Relaxed structures: R-3 CaPdF6(01-12) on P63mc ZnO(11-20)

1 cell of CaPdF6(01-12) on 1 of ZnO(11-20), with [2-1-10] along [0001]; the film is strained by +2.8% and −1.9% in the plane and +0.0% along its normal. The learned potential PET-MAD placed the film on the substrate, for up to three pairs of terminations. DFT then relaxed up to 6 Å on each side of the interface, with the rest of the substrate held and the rest of the film rigid, and the same atoms of each slab alone.

The interface (5 Ca, 30 F, 28 O, 5 Pd and 28 Zn atoms), relaxed in r2SCAN+rVV10:
96
Lattice="5.2019 0 0 0 5.5981 0 0 0 53.76" pbc="T T F"
O 3.242 0.98 6.78
O 0.642 4.628 6.782
Zn 5.065 0.711 7.025
Zn 2.465 4.895 7.028
Zn 0 3.692 8.349
O 0.631 1.843 8.402
Zn 2.601 1.911 8.35
O 3.232 3.761 8.4
O 3.218 0.95 9.998
Zn 5.193 0.916 10.032
O 0.618 4.651 9.999
Zn 2.592 4.683 10.033
O 0.627 1.866 11.621
Zn 2.603 1.866 11.621
Zn 0.002 3.732 11.621
O 3.228 3.732 11.621
Zn 0.002 0.933 13.237
O 3.228 0.933 13.237
O 0.627 4.665 13.237
Zn 2.603 4.665 13.237
O 0.627 1.866 14.853
Zn 2.603 1.866 14.853
Zn 0.002 3.732 14.853
O 3.228 3.732 14.853
Zn 0.002 0.933 16.469
O 3.228 0.933 16.469
O 0.627 4.665 16.469
Zn 2.603 4.665 16.469
O 0.627 1.866 18.085
Zn 2.603 1.866 18.085
Zn 0.002 3.732 18.085
O 3.228 3.732 18.085
Zn 0.002 0.933 19.701
O 3.228 0.933 19.701
O 0.627 4.665 19.701
Zn 2.603 4.665 19.701
O 0.627 1.866 21.317
Zn 2.603 1.866 21.317
Zn 0.002 3.732 21.317
O 3.228 3.732 21.317
O 3.247 0.938 22.922
O 0.633 4.677 22.918
Zn 2.601 4.686 22.9
Zn 0.021 0.948 22.965
O 3.26 3.706 24.437
Zn 2.638 1.859 24.546
Zn 0.017 3.719 24.525
O 0.655 1.849 24.609
O 3.281 0.881 26.143
Zn 2.657 4.639 26.081
O 0.697 4.659 26.115
Zn 0.045 0.908 26.262
O 3.426 3.55 27.407
Zn 2.548 1.914 27.613
Zn 0.067 3.606 27.643
O 0.673 1.757 27.954
F 1.406 4.56 28.875
F 3.215 2.145 29.678
F 4.102 4.88 29.681
Ca 0.167 1.066 30.17
Pd 2.564 3.928 30.345
F 1.033 2.992 30.987
F 1.967 5.575 31.102
F 3.583 3.446 31.901
F 4.594 0.743 32.31
F 1.78 1.376 33.396
F 0.945 4.382 33.435
Pd 0.225 0.457 34.012
Ca 2.83 3.258 34.039
F 4.696 2.118 34.62
F 3.87 5.15 34.661
F 1.085 0.155 35.692
F 1.962 2.956 36.087
F 4.377 3.565 37.118
F 3.55 1 37.157
Pd 2.824 2.659 37.773
Ca 0.221 5.459 37.773
F 1.269 1.753 38.425
F 2.095 4.318 38.384
F 3.686 2.356 39.456
F 4.564 5.157 39.851
F 1.776 0.168 40.882
F 0.95 3.201 40.921
Ca 2.822 2.062 41.537
Pd 0.223 4.859 41.537
F 4.697 0.922 42.154
F 3.885 3.94 42.202
F 1.115 4.557 43.204
F 2.026 1.774 43.646
F 4.432 2.379 44.745
F 3.618 5.376 44.728
Ca 0.325 4.261 45.239
Pd 2.886 1.434 45.36
F 1.331 0.498 45.98
F 2.137 3.095 45.987
F 3.756 1.1 46.992

The strained slab of R-3 CaPdF6(01-12) alone (5 Ca, 30 F and 5 Pd atoms), relaxed in r2SCAN+rVV10:
40
Lattice="5.2019 0 0 0 5.5981 0 0 0 32" pbc="T T F"
F 1.901 4.192 6.794
F 3.53 2.213 7.791
F 4.313 4.809 7.811
Pd 2.767 3.863 8.422
Ca 0.13 1.043 8.533
F 1.226 2.908 9.037
F 2.02 5.512 9.053
F 3.633 3.51 10.132
F 4.537 0.731 10.577
F 1.757 1.348 11.588
F 0.94 4.369 11.641
Pd 0.216 0.432 12.248
Ca 2.83 3.236 12.214
F 4.693 2.093 12.85
F 3.867 5.125 12.891
F 1.082 0.13 13.923
F 1.96 2.931 14.318
F 4.374 3.541 15.348
F 3.547 0.975 15.387
Pd 2.821 2.634 16.003
Ca 0.218 5.435 16.004
F 2.092 4.294 16.614
F 1.266 1.728 16.655
F 3.683 2.331 17.687
F 4.561 5.132 18.082
F 1.773 0.143 19.112
F 0.947 3.176 19.151
Ca 2.819 2.037 19.767
Pd 0.22 4.835 19.767
F 4.694 0.897 20.384
F 3.882 3.915 20.432
F 1.112 4.532 21.435
F 2.023 1.749 21.877
F 4.429 2.354 22.976
F 3.615 5.351 22.958
Ca 0.322 4.236 23.469
Pd 2.883 1.409 23.591
F 1.328 0.473 24.21
F 2.134 3.071 24.218
F 3.753 1.075 25.222
